Relaxed structures from a DFT study of the etch step (*O)SiF3 + HF(g) + NH3(g) → *OH + NH3(g) + SiF4(g) (HF breaking the last Si-O back bond, with NH3 as the proton's relay; once the site has reacted with 1 HF) on amorphous SiO2 with 4.1 F per nm²

They can include metastable forms, forms that only their symmetry keeps from distorting, and reference structures, such as a clean host or a free molecule. Many lattices were held, and may come from another functional. Learned potentials proposed many of the starting structures, and made any amorphous part.

A slab (8 F, 11 H, 1 N, 54 O and 29 Si atoms), relaxed in r2SCAN+rVV10 with the first 34 atoms held:
103
Lattice="12.0481 0 0 -0.1842 12.0409 0 0 0 27.5" pbc="T T F"
H 6.495 8.504 6
H 1.397 2.37 6.221
H 5.891 4.253 6.189
H 11.44 11.547 6.235
O 0.269 11.591 6.618
O 0.771 2.226 6.933
O 8.161 3.645 7.092
H 10.633 4.226 7.212
Si 6.606 3.958 7.436
Si 6.571 8.685 7.449
Si 0.771 0.764 7.654
O 7.192 10.182 7.743
H 2.94 4.14 7.884
Si 9.444 3.98 8.027
O 5.941 2.668 8.148
O 7.549 7.546 8.092
O 5.076 8.57 8.086
O 2.237 0.405 8.21
O 6.488 5.182 8.481
O 9.145 0.083 8.704
O 11.695 0.874 8.784
O 9.067 5.368 8.81
O 3.884 10.753 8.875
O 9.703 2.679 8.951
Si 7.654 6.183 8.968
Si 7.948 10.878 9
Si 3.326 0.06 9.347
Si 10.2 1.178 9.301
Si 4.285 9.267 9.312
O 8.806 9.659 9.647
O 2.968 8.441 9.835
O 6.863 11.426 10.101
O 5.329 9.28 10.562
O 2.308 11.819 10.685
Si 3.019 4.297 9.325
O 3.014 5.892 9.454
O 4.469 1.166 9.662
Si 5.358 2.517 9.66
O 4.387 3.752 9.991
O 1.816 3.576 10.142
O 7.296 6.466 10.509
Si 2.852 7.02 10.568
O 6.533 2.623 10.787
O 10.345 1.091 10.905
Si 9.167 9.471 11.23
O 1.396 6.781 11.253
O 11.747 3.27 11.537
O 10.645 10.026 11.516
O 4.126 7.028 11.581
O 9.055 3.195 11.717
Si 1.317 3.303 11.66
O 9.007 7.958 11.734
Si 7.098 11.503 11.708
Si 10.458 2.378 11.889
Si 4.99 8.38 11.918
Si 7.626 2.466 11.963
Si 7.681 7.04 11.971
Si 1.994 0.274 12.135
O 7.95 0.882 12.077
O 8.135 10.356 12.104
O 1.962 1.911 12.223
O 0.305 11.811 12.353
O 6.419 7.938 12.517
O 1.71 4.571 12.624
Si 1.163 6.109 12.714
O 5.824 11.386 12.711
Si 11.395 10.606 12.817
O 4.015 9.245 12.88
O 8.003 5.835 12.973
O 11.689 6.09 13.311
O 2.725 11.585 13.258
O 10.679 1.887 13.409
O 0.206 9.36 13.381
O 7.155 2.85 13.477
H 8.576 6.019 13.739
O 1.915 7.175 13.694
O 10.363 11.296 13.885
Si 3.351 10.253 13.957
Si 1.124 8.451 14.361
Si 5.871 11.396 14.351
Si 10.262 0.738 14.454
Si 7.366 1.913 14.777
F 7.117 10.573 14.826
O 6.163 0.865 14.912
O 8.747 1.088 14.902
Si 11.322 6.408 14.876
F 9.328 8.8 14.939
O 2.273 9.461 14.883
O 4.526 10.76 14.937
O 9.743 6.455 15.134
O 0.087 7.731 15.39
F 11.144 0.941 15.748
F 11.866 5.167 15.727
F 7.3 2.89 16.034
F 7.56 6.874 15.962
Si 8.848 7.822 16.11
H 9.427 5.263 16.172
H 8.475 4.005 16.853
N 9.298 4.596 17
F 8.105 8.975 16.957
H 10.139 4.027 17.086
F 9.797 7.373 17.349
H 9.192 5.181 17.826

A slab (8 F, 11 H, 1 N, 54 O and 29 Si atoms), relaxed in r2SCAN+rVV10 with the first 34 atoms held:
103
Lattice="12.0481 0 0 -0.1842 12.0409 0 0 0 27.5" pbc="T T F"
H 6.495 8.504 6
H 1.397 2.37 6.221
H 5.891 4.253 6.189
H 11.44 11.547 6.235
O 0.269 11.591 6.618
O 0.771 2.226 6.933
O 8.161 3.645 7.092
H 10.633 4.226 7.212
Si 6.606 3.958 7.436
Si 6.571 8.685 7.449
Si 0.771 0.764 7.654
O 7.192 10.182 7.743
H 2.94 4.14 7.884
Si 9.444 3.98 8.027
O 5.941 2.668 8.148
O 7.549 7.546 8.092
O 5.076 8.57 8.086
O 2.237 0.405 8.21
O 6.488 5.182 8.481
O 9.145 0.083 8.704
O 11.695 0.874 8.784
O 9.067 5.368 8.81
O 3.884 10.753 8.875
O 9.703 2.679 8.951
Si 7.654 6.183 8.968
Si 7.948 10.878 9
Si 3.326 0.06 9.347
Si 10.2 1.178 9.301
Si 4.285 9.267 9.312
O 8.806 9.659 9.647
O 2.968 8.441 9.835
O 6.863 11.426 10.101
O 5.329 9.28 10.562
O 2.308 11.819 10.685
Si 3.019 4.296 9.326
O 3.008 5.891 9.46
O 4.47 1.165 9.663
Si 5.36 2.518 9.661
O 4.388 3.753 9.991
O 1.817 3.573 10.142
O 7.3 6.472 10.511
Si 2.847 7.021 10.571
O 6.533 2.623 10.791
O 10.346 1.094 10.905
Si 9.173 9.468 11.225
O 1.394 6.788 11.263
O 11.747 3.274 11.536
O 10.657 10.016 11.488
O 4.123 7.029 11.584
O 9.053 3.195 11.727
Si 1.316 3.306 11.661
O 9.007 7.961 11.749
Si 7.106 11.502 11.706
Si 10.459 2.38 11.893
Si 4.986 8.382 11.917
Si 7.624 2.462 11.971
Si 7.678 7.042 11.977
Si 1.998 0.281 12.133
O 7.953 0.879 12.069
O 8.146 10.356 12.104
O 1.965 1.915 12.224
O 0.31 11.814 12.339
O 6.414 7.945 12.518
O 1.714 4.573 12.622
Si 1.159 6.108 12.722
O 5.839 11.372 12.72
Si 11.402 10.606 12.789
O 4.011 9.247 12.882
O 7.988 5.85 12.997
O 11.687 6.085 13.316
O 2.725 11.589 13.26
O 10.691 1.884 13.408
O 0.202 9.36 13.367
O 7.149 2.829 13.485
H 8.612 6.033 13.729
O 1.909 7.175 13.706
O 10.35 11.289 13.835
Si 3.338 10.251 13.957
Si 10.27 0.725 14.438
Si 1.105 8.448 14.36
Si 5.865 11.391 14.356
Si 7.384 1.908 14.796
F 7.092 10.524 14.847
O 6.183 0.844 14.931
O 8.751 1.049 14.881
Si 11.311 6.381 14.888
O 2.256 9.462 14.881
O 4.519 10.752 14.939
O 9.723 6.434 15.079
O 0.048 7.74 15.376
F 9.521 9.344 15.563
F 11.16 0.868 15.73
F 11.89 5.19 15.765
H 9.323 5.88 15.894
F 7.331 2.874 16.042
F 7.409 7.95 16.148
Si 8.578 8.833 16.689
H 7.732 5.123 17.034
H 9.049 4.172 17.131
N 8.746 5.138 17.076
F 7.992 10.048 17.479
F 9.406 7.978 17.716
H 9.02 5.605 17.934

A slab (8 F, 11 H, 1 N, 54 O and 29 Si atoms), relaxed in r2SCAN+rVV10 with the first 34 atoms held:
103
Lattice="12.0481 0 0 -0.1842 12.0409 0 0 0 27.5" pbc="T T F"
H 6.495 8.504 6
H 1.397 2.37 6.221
H 5.891 4.253 6.189
H 11.44 11.547 6.235
O 0.269 11.591 6.618
O 0.771 2.226 6.933
O 8.161 3.645 7.092
H 10.633 4.226 7.212
Si 6.606 3.958 7.436
Si 6.571 8.685 7.449
Si 0.771 0.764 7.654
O 7.192 10.182 7.743
H 2.94 4.14 7.884
Si 9.444 3.98 8.027
O 5.941 2.668 8.148
O 7.549 7.546 8.092
O 5.076 8.57 8.086
O 2.237 0.405 8.21
O 6.488 5.182 8.481
O 9.145 0.083 8.704
O 11.695 0.874 8.784
O 9.067 5.368 8.81
O 3.884 10.753 8.875
O 9.703 2.679 8.951
Si 7.654 6.183 8.968
Si 7.948 10.878 9
Si 3.326 0.06 9.347
Si 10.2 1.178 9.301
Si 4.285 9.267 9.312
O 8.806 9.659 9.647
O 2.968 8.441 9.835
O 6.863 11.426 10.101
O 5.329 9.28 10.562
O 2.308 11.819 10.685
Si 3.012 4.305 9.332
O 2.994 5.898 9.474
O 4.466 1.167 9.661
Si 5.356 2.519 9.657
O 4.383 3.754 9.989
O 1.809 3.604 10.166
O 7.314 6.47 10.51
Si 2.838 7.03 10.587
O 6.539 2.615 10.772
O 10.351 1.101 10.901
Si 9.172 9.446 11.226
O 1.389 6.805 11.297
O 11.727 3.299 11.544
O 10.658 9.99 11.503
O 4.114 7.039 11.597
O 9.051 3.193 11.738
Si 1.294 3.33 11.679
Si 7.118 11.498 11.705
O 9.004 7.936 11.76
Si 10.46 2.378 11.903
Si 4.989 8.387 11.919
Si 7.619 2.453 11.959
Si 7.668 7.02 11.992
Si 2.001 0.296 12.132
O 7.974 0.876 12.057
O 8.152 10.345 12.101
O 1.944 1.93 12.223
O 0.32 11.805 12.35
O 6.413 7.935 12.511
O 1.663 4.594 12.665
O 5.863 11.381 12.73
Si 1.158 6.145 12.767
Si 11.419 10.589 12.79
O 4.026 9.275 12.873
O 7.843 5.868 13.079
H 8.607 5.316 13.31
O 0.262 9.356 13.335
O 2.762 11.637 13.253
O 10.75 1.802 13.377
O 7.108 2.836 13.449
O 11.69 6.188 13.397
O 1.953 7.196 13.734
Si 3.395 10.306 13.946
O 10.365 11.231 13.875
Si 10.263 0.693 14.419
Si 1.189 8.506 14.361
Si 5.922 11.417 14.368
F 9.59 4.239 14.476
Si 7.388 1.958 14.78
O 6.203 0.877 14.929
O 8.76 1.092 14.856
Si 11.292 6.61 14.921
O 2.314 9.531 14.88
F 7.165 10.587 14.862
O 4.572 10.776 14.939
O 9.747 7.026 15.047
F 7.256 7.754 15.337
O 0.151 7.869 15.432
H 9.762 3.874 15.506
F 11.129 0.852 15.741
F 11.653 5.441 15.923
F 7.307 2.907 16.032
Si 8.511 7.169 16.049
F 8.144 5.783 16.695
H 10.241 2.471 16.794
N 9.947 3.443 16.752
H 10.662 4.009 17.194
F 8.898 8.125 17.234
H 9.075 3.547 17.258

A slab (8 F, 11 H, 1 N, 54 O and 29 Si atoms), relaxed in r2SCAN+rVV10 with the first 34 atoms held:
103
Lattice="12.0481 0 0 -0.1842 12.0409 0 0 0 27.5" pbc="T T F"
H 6.495 8.504 6
H 1.397 2.37 6.221
H 5.891 4.253 6.189
H 11.44 11.547 6.235
O 0.269 11.591 6.618
O 0.771 2.226 6.933
O 8.161 3.645 7.092
H 10.633 4.226 7.212
Si 6.606 3.958 7.436
Si 6.571 8.685 7.449
Si 0.771 0.764 7.654
O 7.192 10.182 7.743
H 2.94 4.14 7.884
Si 9.444 3.98 8.027
O 5.941 2.668 8.148
O 7.549 7.546 8.092
O 5.076 8.57 8.086
O 2.237 0.405 8.21
O 6.488 5.182 8.481
O 9.145 0.083 8.704
O 11.695 0.874 8.784
O 9.067 5.368 8.81
O 3.884 10.753 8.875
O 9.703 2.679 8.951
Si 7.654 6.183 8.968
Si 7.948 10.878 9
Si 3.326 0.06 9.347
Si 10.2 1.178 9.301
Si 4.285 9.267 9.312
O 8.806 9.659 9.647
O 2.968 8.441 9.835
O 6.863 11.426 10.101
O 5.329 9.28 10.562
O 2.308 11.819 10.685
Si 3.014 4.299 9.332
O 2.99 5.893 9.485
O 4.466 1.166 9.661
Si 5.357 2.517 9.656
O 4.387 3.753 9.99
O 1.814 3.582 10.157
O 7.304 6.426 10.521
Si 2.838 7.031 10.59
O 6.545 2.61 10.764
O 10.36 1.103 10.9
Si 9.179 9.448 11.222
O 1.386 6.805 11.302
O 11.73 3.311 11.542
O 10.659 9.986 11.534
O 4.116 7.044 11.6
O 9.056 3.193 11.735
Si 1.298 3.32 11.672
O 9.018 7.919 11.675
Si 7.122 11.496 11.708
Si 10.468 2.38 11.902
Si 5 8.386 11.922
O 7.985 0.874 12.05
Si 7.625 2.448 11.95
Si 7.687 7.026 11.977
Si 1.997 0.28 12.135
O 8.148 10.334 12.097
O 1.927 1.914 12.224
O 0.334 11.758 12.376
O 6.43 7.934 12.507
O 1.695 4.583 12.647
O 5.877 11.393 12.749
Si 1.176 6.129 12.769
Si 11.405 10.571 12.836
O 4.054 9.274 12.892
O 7.923 5.959 13.141
O 2.774 11.631 13.247
H 8.635 5.316 13.281
O 10.775 1.796 13.367
O 7.1 2.84 13.433
O 0.201 9.32 13.423
O 11.728 6.134 13.455
O 1.969 7.193 13.725
O 10.367 11.249 13.909
Si 3.401 10.305 13.951
F 8.945 8.706 14.343
Si 10.275 0.718 14.435
F 9.579 4.084 14.414
Si 1.194 8.479 14.391
Si 5.913 11.446 14.388
O 8.764 1.11 14.848
Si 7.399 1.985 14.775
O 6.209 0.907 14.942
O 2.318 9.522 14.877
F 7.133 10.6 14.918
Si 11.476 6.429 15.044
O 4.56 10.807 14.951
H 9.778 3.86 15.435
O 9.937 6.606 15.472
O 0.227 7.781 15.5
Si 8.88 7.804 15.621
F 11.138 0.901 15.752
F 0.014 5.22 15.876
F 7.442 7.246 15.851
F 7.338 2.948 16.018
H 10.976 3.076 16.813
N 10.066 3.521 16.753
F 9.248 8.692 16.862
H 9.371 2.888 17.134
H 10.086 4.357 17.326

A slab (8 F, 11 H, 1 N, 54 O and 29 Si atoms), relaxed in r2SCAN+rVV10 with the first 34 atoms held:
103
Lattice="12.0481 0 0 -0.1842 12.0409 0 0 0 27.5" pbc="T T F"
H 6.495 8.504 6
H 1.397 2.37 6.221
H 5.891 4.253 6.189
H 11.44 11.547 6.235
O 0.269 11.591 6.618
O 0.771 2.226 6.933
O 8.161 3.645 7.092
H 10.633 4.226 7.212
Si 6.606 3.958 7.436
Si 6.571 8.685 7.449
Si 0.771 0.764 7.654
O 7.192 10.182 7.743
H 2.94 4.14 7.884
Si 9.444 3.98 8.027
O 5.941 2.668 8.148
O 7.549 7.546 8.092
O 5.076 8.57 8.086
O 2.237 0.405 8.21
O 6.488 5.182 8.481
O 9.145 0.083 8.704
O 11.695 0.874 8.784
O 9.067 5.368 8.81
O 3.884 10.753 8.875
O 9.703 2.679 8.951
Si 7.654 6.183 8.968
Si 7.948 10.878 9
Si 3.326 0.06 9.347
Si 10.2 1.178 9.301
Si 4.285 9.267 9.312
O 8.806 9.659 9.647
O 2.968 8.441 9.835
O 6.863 11.426 10.101
O 5.329 9.28 10.562
O 2.308 11.819 10.685
Si 3.014 4.302 9.329
O 3.009 5.897 9.456
O 4.468 1.166 9.662
Si 5.358 2.519 9.661
O 4.381 3.751 9.99
O 1.81 3.605 10.166
O 7.282 6.493 10.494
Si 2.847 7.023 10.571
O 6.524 2.627 10.797
O 10.337 1.075 10.904
Si 9.162 9.448 11.231
O 1.39 6.792 11.258
O 11.721 3.263 11.526
O 10.653 9.971 11.532
O 4.12 7.03 11.587
O 9.049 3.183 11.724
Si 1.284 3.317 11.671
Si 7.106 11.504 11.703
O 8.974 7.943 11.755
Si 10.444 2.359 11.894
Si 4.985 8.383 11.918
Si 7.612 2.474 11.982
Si 7.646 7.014 11.98
Si 1.992 0.282 12.133
O 7.934 0.887 12.089
O 8.151 10.363 12.101
O 1.935 1.919 12.224
O 0.313 11.784 12.357
O 6.405 7.94 12.535
O 1.621 4.588 12.659
Si 1.134 6.147 12.727
O 5.828 11.36 12.698
Si 11.4 10.584 12.821
O 7.918 5.741 12.89
O 4.001 9.259 12.863
O 11.649 6.226 13.311
O 2.742 11.614 13.26
O 10.69 1.848 13.402
O 0.214 9.348 13.417
O 7.155 2.865 13.495
O 1.939 7.187 13.694
H 7.918 5.685 13.867
Si 3.376 10.28 13.945
O 10.351 11.262 13.883
Si 5.889 11.408 14.333
Si 1.184 8.47 14.38
Si 10.248 0.713 14.452
Si 7.36 1.93 14.801
Si 11.165 6.707 14.789
O 9.727 7.425 14.772
F 7.153 10.611 14.82
O 6.153 0.873 14.877
O 8.738 1.082 14.893
O 2.313 9.493 14.892
O 4.56 10.751 14.93
O 0.188 7.751 15.45
F 8.082 5.447 15.518
F 7.266 7.99 15.535
F 11.132 0.897 15.748
F 11.113 5.433 15.725
Si 8.771 7.986 15.939
F 7.261 2.824 16.091
F 9.194 9.471 16.238
H 8.573 4.887 16.336
H 9.769 3.529 17.003
N 9.176 4.28 17.342
F 9.003 7.24 17.311
H 9.755 4.946 17.841
H 8.49 3.884 17.974

A slab (8 F, 11 H, 1 N, 54 O and 29 Si atoms), relaxed in r2SCAN+rVV10 with the first 34 atoms held:
103
Lattice="12.0481 0 0 -0.1842 12.0409 0 0 0 27.5" pbc="T T F"
H 6.495 8.504 6
H 1.397 2.37 6.221
H 5.891 4.253 6.189
H 11.44 11.547 6.235
O 0.269 11.591 6.618
O 0.771 2.226 6.933
O 8.161 3.645 7.092
H 10.633 4.226 7.212
Si 6.606 3.958 7.436
Si 6.571 8.685 7.449
Si 0.771 0.764 7.654
O 7.192 10.182 7.743
H 2.94 4.14 7.884
Si 9.444 3.98 8.027
O 5.941 2.668 8.148
O 7.549 7.546 8.092
O 5.076 8.57 8.086
O 2.237 0.405 8.21
O 6.488 5.182 8.481
O 9.145 0.083 8.704
O 11.695 0.874 8.784
O 9.067 5.368 8.81
O 3.884 10.753 8.875
O 9.703 2.679 8.951
Si 7.654 6.183 8.968
Si 7.948 10.878 9
Si 3.326 0.06 9.347
Si 10.2 1.178 9.301
Si 4.285 9.267 9.312
O 8.806 9.659 9.647
O 2.968 8.441 9.835
O 6.863 11.426 10.101
O 5.329 9.28 10.562
O 2.308 11.819 10.685
Si 3.02 4.296 9.326
O 3.011 5.891 9.459
O 4.469 1.165 9.663
Si 5.358 2.517 9.659
O 4.388 3.752 9.992
O 1.818 3.574 10.144
O 7.295 6.464 10.51
Si 2.85 7.021 10.57
O 6.535 2.621 10.785
O 10.347 1.091 10.905
Si 9.167 9.472 11.231
O 1.395 6.785 11.259
O 11.748 3.271 11.538
O 10.643 10.026 11.522
O 4.123 7.03 11.585
O 9.056 3.194 11.719
Si 1.318 3.303 11.661
O 9.008 7.957 11.732
Si 7.098 11.503 11.708
Si 10.46 2.378 11.89
Si 4.991 8.381 11.919
Si 7.626 2.464 11.962
Si 7.682 7.04 11.971
Si 1.994 0.275 12.135
O 7.952 0.881 12.077
O 8.133 10.354 12.105
O 1.962 1.911 12.226
O 0.305 11.812 12.355
O 6.419 7.938 12.517
O 1.71 4.571 12.626
Si 1.163 6.109 12.718
O 5.824 11.388 12.713
Si 11.395 10.609 12.821
O 4.019 9.246 12.884
O 8.005 5.836 12.974
O 11.689 6.09 13.315
O 2.725 11.585 13.259
O 10.682 1.888 13.409
O 0.208 9.363 13.384
O 7.152 2.85 13.473
H 8.584 6.019 13.736
O 1.915 7.176 13.7
O 10.366 11.298 13.892
Si 3.352 10.255 13.959
Si 1.125 8.454 14.364
Si 5.872 11.4 14.353
Si 10.263 0.742 14.456
Si 7.366 1.918 14.777
F 7.118 10.577 14.829
O 6.164 0.868 14.915
O 8.747 1.094 14.903
Si 11.327 6.407 14.882
F 9.317 8.783 14.916
O 2.275 9.462 14.886
O 4.527 10.764 14.939
O 9.747 6.445 15.142
O 0.085 7.735 15.393
F 11.88 5.171 15.734
F 11.141 0.951 15.752
F 7.3 2.902 16.029
F 7.564 6.868 15.973
Si 8.85 7.819 16.105
H 9.439 5.258 16.181
H 8.456 4.042 16.893
F 8.111 8.982 16.943
N 9.302 4.603 17.019
H 10.12 4.002 17.102
F 9.805 7.388 17.345
H 9.232 5.204 17.838

A slab (4 F, 8 H, 54 O and 28 Si atoms), relaxed in r2SCAN+rVV10 with the first 34 atoms held:
94
Lattice="12.0481 0 0 -0.1842 12.0409 0 0 0 27.5" pbc="T T F"
H 6.495 8.504 6
H 1.397 2.37 6.221
H 5.891 4.253 6.189
H 11.44 11.547 6.236
O 0.269 11.59 6.618
O 0.771 2.226 6.933
O 8.161 3.645 7.092
H 10.634 4.226 7.212
Si 6.606 3.958 7.436
Si 6.571 8.685 7.449
Si 0.771 0.764 7.654
O 7.192 10.182 7.744
H 2.94 4.14 7.884
Si 9.444 3.98 8.027
O 5.941 2.668 8.148
O 7.549 7.546 8.092
O 5.076 8.57 8.086
O 2.237 0.405 8.21
O 6.488 5.182 8.481
O 9.145 0.083 8.704
O 11.695 0.874 8.784
O 9.067 5.368 8.81
O 3.884 10.753 8.875
O 9.703 2.679 8.951
Si 7.654 6.183 8.968
Si 7.948 10.878 9
Si 3.326 0.06 9.346
Si 10.2 1.178 9.301
Si 4.285 9.267 9.312
O 8.806 9.659 9.647
O 2.968 8.441 9.835
O 6.863 11.426 10.101
O 5.329 9.28 10.562
O 2.308 11.819 10.685
Si 3.017 4.302 9.331
O 3.023 5.897 9.467
O 4.473 1.162 9.66
Si 5.358 2.515 9.661
O 4.385 3.748 9.992
O 1.809 3.598 10.153
O 7.293 6.453 10.508
Si 2.845 7.025 10.581
O 6.54 2.618 10.785
O 10.34 1.112 10.904
Si 9.174 9.47 11.226
O 1.394 6.789 11.269
O 11.731 3.293 11.539
O 10.653 10.011 11.51
O 4.122 7.041 11.595
Si 1.304 3.325 11.672
O 8.998 7.949 11.719
Si 7.105 11.498 11.71
O 9.046 3.22 11.766
Si 10.463 2.38 11.908
Si 4.981 8.392 11.927
O 7.989 0.87 12.041
Si 7.618 2.434 11.973
Si 7.662 7.059 11.953
Si 1.99 0.288 12.132
O 8.129 10.335 12.102
O 1.949 1.924 12.214
O 0.301 11.819 12.337
O 6.411 7.925 12.532
O 1.682 4.588 12.643
H 8.49 5.12 12.686
Si 1.145 6.133 12.742
O 5.851 11.415 12.736
Si 11.408 10.605 12.809
O 4.035 9.275 12.891
O 7.984 5.875 13.019
O 11.669 6.153 13.315
O 2.726 11.606 13.254
O 10.702 1.863 13.408
O 0.238 9.37 13.363
O 7.148 2.828 13.473
O 1.926 7.191 13.707
O 10.354 11.271 13.866
Si 3.36 10.285 13.966
H 8.991 6.57 14.38
Si 1.142 8.47 14.374
Si 5.889 11.432 14.382
Si 10.271 0.719 14.46
Si 7.396 1.948 14.827
Si 11.184 6.58 14.841
O 8.749 1.063 14.864
O 9.666 7.066 14.874
O 2.289 9.485 14.887
F 7.113 10.568 14.859
O 4.533 10.798 14.943
O 6.188 0.889 14.952
O 0.095 7.783 15.402
F 11.166 0.87 15.74
F 11.424 5.306 15.74
F 7.375 2.946 16.03

A slab (4 F, 8 H, 54 O and 28 Si atoms), relaxed in r2SCAN+rVV10 with the first 34 atoms held:
94
Lattice="12.0481 0 0 -0.1842 12.0409 0 0 0 27.5" pbc="T T F"
H 6.495 8.504 6
H 1.397 2.37 6.221
H 5.891 4.253 6.189
H 11.44 11.547 6.235
O 0.269 11.591 6.618
O 0.771 2.226 6.933
O 8.161 3.645 7.092
H 10.633 4.226 7.212
Si 6.606 3.958 7.436
Si 6.571 8.685 7.449
Si 0.771 0.764 7.654
O 7.192 10.182 7.743
H 2.94 4.14 7.884
Si 9.444 3.98 8.027
O 5.941 2.668 8.148
O 7.549 7.546 8.092
O 5.076 8.57 8.086
O 2.237 0.405 8.21
O 6.488 5.182 8.481
O 9.145 0.083 8.704
O 11.695 0.874 8.784
O 9.067 5.368 8.81
O 3.884 10.753 8.875
O 9.703 2.679 8.951
Si 7.654 6.183 8.968
Si 7.948 10.878 9
Si 3.326 0.06 9.347
Si 10.2 1.178 9.301
Si 4.285 9.267 9.312
O 8.806 9.659 9.647
O 2.968 8.441 9.835
O 6.863 11.426 10.101
O 5.329 9.28 10.562
O 2.308 11.819 10.685
Si 3.019 4.296 9.329
O 3.001 5.89 9.473
O 4.47 1.166 9.663
Si 5.364 2.517 9.664
O 4.389 3.753 9.99
O 1.816 3.577 10.149
O 7.279 6.486 10.5
Si 2.846 7.026 10.58
O 6.539 2.627 10.791
O 10.356 1.089 10.902
Si 9.173 9.465 11.225
O 1.395 6.796 11.284
O 11.745 3.276 11.545
O 10.66 9.999 11.504
O 4.121 7.038 11.594
O 9.066 3.19 11.74
Si 1.313 3.307 11.666
O 8.999 7.955 11.746
Si 7.112 11.506 11.708
Si 10.466 2.366 11.901
Si 4.986 8.391 11.921
Si 7.63 2.462 11.976
Si 7.664 7.043 11.963
Si 1.999 0.28 12.135
O 7.97 0.881 12.051
O 8.15 10.355 12.102
O 1.958 1.914 12.224
O 0.316 11.798 12.351
O 6.414 7.95 12.524
O 1.708 4.574 12.634
Si 1.17 6.111 12.741
O 5.859 11.386 12.739
Si 11.409 10.591 12.802
O 7.953 5.813 12.945
O 4.019 9.262 12.885
O 2.74 11.605 13.259
O 10.72 1.843 13.402
O 11.698 6.094 13.354
O 0.221 9.342 13.368
O 7.155 2.823 13.485
H 8.542 5.981 13.698
O 1.925 7.171 13.729
O 10.362 11.249 13.872
Si 3.367 10.278 13.96
Si 1.145 8.466 14.371
Si 5.9 11.409 14.379
Si 10.282 0.706 14.451
Si 7.408 1.93 14.818
O 8.764 1.047 14.869
Si 11.313 6.464 14.896
O 9.707 6.692 14.928
O 2.285 9.485 14.885
F 7.117 10.538 14.872
O 4.543 10.773 14.944
O 6.207 0.863 14.956
O 0.096 7.772 15.414
F 11.178 0.85 15.737
F 11.69 5.257 15.837
H 9.291 6.955 15.753
F 7.388 2.911 16.041
